Relaxed surfaces of Ge (I41/a)

Miller indices refer to the conventional cell with roughly a = 7.0 Å, c = 6.8 Å. A slab's termination, or an adsorbate's site, needn't be the most stable one. Unless it was free, the lattice is the bulk crystal's, which may come from another functional.

A (110) slab (Ge24), relaxed in r2SCAN:
24
Lattice="6.0029 0 0 -2.1428 5.6074 0 0 0 28.7669" pbc="T T F"
Ge 2.512 5.436 7.329
Ge 0.936 3.748 8.441
Ge -1.379 4.759 8.551
Ge 3.899 1.401 9.342
Ge 1.408 1.424 9.352
Ge 1.812 4.869 10.536
Ge 3.979 3.524 10.783
Ge 0.833 1.658 11.806
Ge 0.092 4.019 12.048
Ge 3.048 2.173 12.779
Ge 5.082 0.797 13.358
Ge 3.164 4.132 14.302
Ge -0.375 4.279 14.465
Ge -0.151 2.007 15.409
Ge 1.884 0.63 15.987
Ge 2.697 4.392 16.719
Ge 4.099 1.145 16.961
Ge -1.19 4.887 17.984
Ge 0.977 3.542 18.23
Ge 1.032 1.403 19.425
Ge 3.523 1.38 19.415
Ge 4.168 3.653 20.216
Ge 1.853 4.663 20.326
Ge 0.276 2.976 21.438

A (111) slab (Ge48), relaxed in r2SCAN:
48
Lattice="9.7592 0 0 4.7487 8.5259 0 0 0 25.2944" pbc="T T F"
Ge 10.928 2.426 6.851
Ge 1.996 0.032 7.22
Ge 5.145 6.774 7.716
Ge 8.943 7.653 7.723
Ge 9.123 5.191 7.976
Ge 12.605 7.611 8.045
Ge 3.058 3.406 8.3
Ge 11.509 5.45 8.726
Ge 5.294 4.525 8.814
Ge 9.513 2.358 9.048
Ge 5.519 0.685 9.182
Ge 6.998 2.698 9.315
Ge 6.737 8.19 9.826
Ge 9.23 0.015 9.974
Ge 3.392 1.743 10.1
Ge 8.348 6.286 10.219
Ge 10.325 7.563 11.06
Ge 10.301 3.487 11.21
Ge 4.5 5.14 11.173
Ge 11.796 5.523 11.315
Ge 6.827 2.579 11.802
Ge 4.379 2.826 12.075
Ge 8.252 4.594 12.117
Ge 8.318 0.608 12.266
Ge 10.405 1.793 13.028
Ge 5.461 6.333 13.178
Ge 9.334 8.101 13.22
Ge 6.887 8.348 13.492
Ge 11.676 5.404 13.979
Ge 9.213 5.786 14.122
Ge 13.172 7.44 14.084
Ge 3.388 3.364 14.234
Ge 5.366 4.641 15.075
Ge 5.573 0.658 15.195
Ge 9.494 2.386 15.32
Ge 6.977 2.737 15.469
Ge 6.715 8.229 15.979
Ge 3.446 1.715 16.112
Ge 9.211 0.043 16.247
Ge 8.42 6.402 16.48
Ge 11.963 5.477 16.568
Ge 10.655 7.521 16.995
Ge 10.868 3.316 17.249
Ge 4.591 5.735 17.319
Ge 4.771 3.274 17.572
Ge 8.568 4.152 17.578
Ge 6.968 2.369 18.074
Ge 12.545 8.5 18.444
